Relaxed crystal structures

Cu2ZnGeTe4 (I-4), relaxed in HSE06+D3:
{"group": "I-4", "cell": {"a": 5.948, "c": 11.788}, "sites": [["Cu", "2a", 0, 0, 0], ["Cu", "2c", 0, 0.5, 0.25], ["Zn", "2b", 0, 0, 0.5], ["Ge", "2d", 0, 0.5, 0.75], ["Te", "8g", 0.2427, 0.247, 0.1244]]}
